Relaxed structures: VRh8

In VRh8, every Rh atom was replaced by Cu or Ru. Each began in the structure of VRh8, and the atoms and the lattice relaxed within its symmetry.

VRh8 (I4/mmm), relaxed in r2SCAN+D3(BJ):
{"group": "I4/mmm", "cell": {"a": 8.014, "c": 3.763}, "sites": [["Rh", "8h", 0.162, 0.162, 0.5], ["Rh", "8i", 0, 0.3302, 0], ["V", "2a", 0, 0, 0]]}

VCu8 (I4/mmm), spin-polarized, not the ground state, relaxed in r2SCAN+D3(BJ):
{"group": "I4/mmm", "cell": {"a": 7.552, "c": 3.67}, "sites": [["Cu", "8h", 0.1693, 0.1693, 0.5], ["Cu", "8i", 0, 0.3362, 0], ["V", "2a", 0, 0, 0]]}

VRu8 (I4/mmm), relaxed in r2SCAN+D3(BJ):
{"group": "I4/mmm", "cell": {"a": 8.011, "c": 3.755}, "sites": [["Ru", "8h", 0.1679, 0.1679, 0.5], ["Ru", "8i", 0, 0.3329, 0], ["V", "2a", 0, 0, 0]]}

VCu8 (I4/mmm), held on the lattice of VRh8, spin-polarized, relaxed in r2SCAN:
{"group": "I4/mmm", "cell": {"a": 8.05, "c": 3.779}, "sites": [["Cu", "8h", 0.1707, 0.1707, 0.5], ["Cu", "8i", 0, 0.3364, 0], ["V", "2a", 0, 0, 0]]}

VCu8 (I4/mmm), held on the lattice of VRh8, spin-polarized, relaxed in PBEsol:
{"group": "I4/mmm", "cell": {"a": 8.005, "c": 3.762}, "sites": [["Cu", "8h", 0.1689, 0.1689, 0.5], ["Cu", "8i", 0, 0.3349, 0], ["V", "2a", 0, 0, 0]]}

VCu8 (I4/mmm), held on the lattice of VRh8, spin-polarized, relaxed in r2SCAN+D3(BJ):
{"group": "I4/mmm", "cell": {"a": 8.014, "c": 3.763}, "sites": [["Cu", "8h", 0.1706, 0.1706, 0.5], ["Cu", "8i", 0, 0.3363, 0], ["V", "2a", 0, 0, 0]]}
